Relaxed structures: R-3m SnSb2Te4(0001) on Fm-3m CdF2(111)

3 cells of SnSb2Te4(0001) on 4 of CdF2(111), with [1-100] along [10-1]; the film is strained by +1.4% and +1.4% in the plane and −1.7% along its normal. The learned potential PET-MAD placed the film on the substrate, for up to three pairs of terminations. DFT then relaxed up to 6 Å on each side of the interface, with the rest of the substrate held and the rest of the film rigid, and the same atoms of each slab alone.

The interface (24 Cd, 48 F, 12 Sb, 6 Sn and 24 Te atoms), relaxed in r2SCAN+rVV10:
114
Lattice="7.6063 0 0 -3.8031 6.5872 0 0 0 57.6" pbc="T T F"
F 0.002 0.004 6.55
F 3.805 0.004 6.55
F -1.9 3.297 6.55
F 1.903 3.297 6.55
Cd 1.905 1.1 7.328
Cd 5.708 1.1 7.328
Cd 0.004 4.394 7.328
Cd 3.807 4.394 7.328
F 0.002 2.197 8.124
F 3.805 2.197 8.124
F -1.899 5.491 8.124
F 1.904 5.491 8.124
F 1.903 1.099 9.667
F 5.706 1.099 9.667
F 0.001 4.393 9.667
F 3.804 4.393 9.667
Cd 0.001 2.196 10.43
Cd 3.804 2.196 10.43
Cd -1.901 5.489 10.43
Cd 1.902 5.489 10.43
F 0 0 11.213
F 3.803 0 11.213
F -1.902 3.293 11.213
F 1.901 3.293 11.213
F 0 2.196 12.752
F 3.803 2.196 12.752
F -1.902 5.489 12.752
F 1.902 5.489 12.752
Cd 0 0 13.528
Cd 3.803 0 13.528
Cd -1.902 3.294 13.528
Cd 1.902 3.294 13.528
F 1.902 1.098 14.304
F 5.705 1.098 14.304
F 0 4.391 14.304
F 3.803 4.391 14.304
F 0 0 15.857
F 3.803 0 15.857
F -1.902 3.294 15.857
F 1.902 3.294 15.857
Cd 1.902 1.098 16.633
Cd 5.705 1.098 16.633
Cd 0 4.391 16.633
Cd 3.803 4.391 16.633
F 0 2.196 17.41
F 3.803 2.196 17.41
F -1.902 5.489 17.41
F 1.902 5.489 17.41
F 1.904 1.095 18.954
F 5.707 1.1 18.954
F 0 4.391 18.956
F 3.801 4.391 18.954
Cd -0.004 2.198 19.727
Cd 3.804 2.195 19.74
Cd -1.896 5.492 19.728
Cd 1.902 5.484 19.728
F 3.819 0.006 20.507
F 1.901 3.278 20.507
F 5.693 3.302 20.506
F -3.803 6.586 20.495
F -0.032 2.205 22.039
F -1.872 5.514 22.04
F 1.91 5.454 22.042
F 3.802 2.195 22.078
Cd 0.002 0 22.796
Cd -1.885 3.286 22.837
Cd 1.901 3.308 22.839
Cd -0.011 6.577 22.841
F 5.689 1.016 23.572
F 1.838 1.154 23.576
F 0.001 4.389 23.626
F 3.888 4.418 23.57
Te -1.23 2.271 26.26
Te 2.476 4.344 26.26
Te -1.172 6.522 26.258
Sb 3.826 2.184 27.864
Sb 0.024 4.381 27.876
Sb -3.78 6.578 27.93
Te 5.137 0.016 29.854
Te 1.297 2.132 29.853
Te 5.049 4.398 29.855
Sn -1.246 2.182 31.721
Sn 2.557 4.378 31.721
Sn -1.246 6.574 31.721
Te 3.827 2.18 33.572
Te 0.024 4.376 33.572
Te -3.78 6.572 33.572
Sb 1.286 2.179 35.519
Sb -2.517 4.375 35.519
Sb 1.286 6.571 35.519
Te -1.246 2.179 37.144
Te 2.558 4.375 37.144
Te -1.246 6.571 37.144
Te 3.829 2.18 40.153
Te 0.026 4.376 40.153
Te -3.777 6.572 40.153
Sb 1.291 2.186 41.782
Sb -2.513 4.382 41.782
Sb 1.291 6.578 41.782
Te -1.244 2.18 43.729
Te 2.559 4.376 43.729
Te -1.244 6.572 43.729
Sn 3.825 2.182 45.581
Sn 0.022 4.378 45.581
Sn -3.781 6.574 45.581
Te 1.289 2.182 47.425
Te -2.514 4.377 47.425
Te 1.289 6.573 47.425
Sb -1.248 2.185 49.385
Sb 2.556 4.381 49.385
Sb -1.248 6.577 49.385
Te 3.824 2.18 51.019
Te 0.021 4.375 51.019
Te -3.783 6.571 51.019

The strained slab of R-3m SnSb2Te4(0001) alone (12 Sb, 6 Sn and 24 Te atoms), relaxed in r2SCAN+rVV10:
42
Lattice="7.6063 0 0 -3.8031 6.5872 0 0 0 38.4" pbc="T T F"
Te -1.239 2.18 6.833
Te 2.565 4.376 6.833
Te -1.239 6.571 6.833
Sb 3.833 2.184 8.468
Sb 0.03 4.38 8.468
Sb -3.773 6.575 8.468
Te 1.293 2.18 10.427
Te -2.51 4.376 10.427
Te 1.293 6.572 10.427
Sn -1.242 2.179 12.269
Sn 2.561 4.375 12.269
Sn -1.242 6.571 12.269
Te 3.831 2.178 14.12
Te 0.028 4.373 14.12
Te -3.776 6.569 14.12
Sb 1.29 2.177 16.067
Sb -2.513 4.372 16.067
Sb 1.29 6.568 16.067
Te -1.241 2.176 17.692
Te 2.562 4.372 17.692
Te -1.241 6.568 17.692
Te 3.833 2.178 20.701
Te 0.03 4.373 20.701
Te -3.773 6.569 20.701
Sb 1.295 2.183 22.33
Sb -2.509 4.379 22.33
Sb 1.295 6.575 22.33
Te -1.24 2.178 24.277
Te 2.564 4.373 24.277
Te -1.24 6.569 24.277
Sn 3.829 2.179 26.129
Sn 0.026 4.375 26.129
Sn -3.777 6.571 26.129
Te 1.293 2.179 27.974
Te -2.51 4.375 27.974
Te 1.293 6.57 27.974
Sb -1.244 2.182 29.933
Sb 2.56 4.378 29.933
Sb -1.243 6.574 29.933
Te 3.828 2.177 31.567
Te 0.025 4.373 31.567
Te -3.778 6.569 31.567
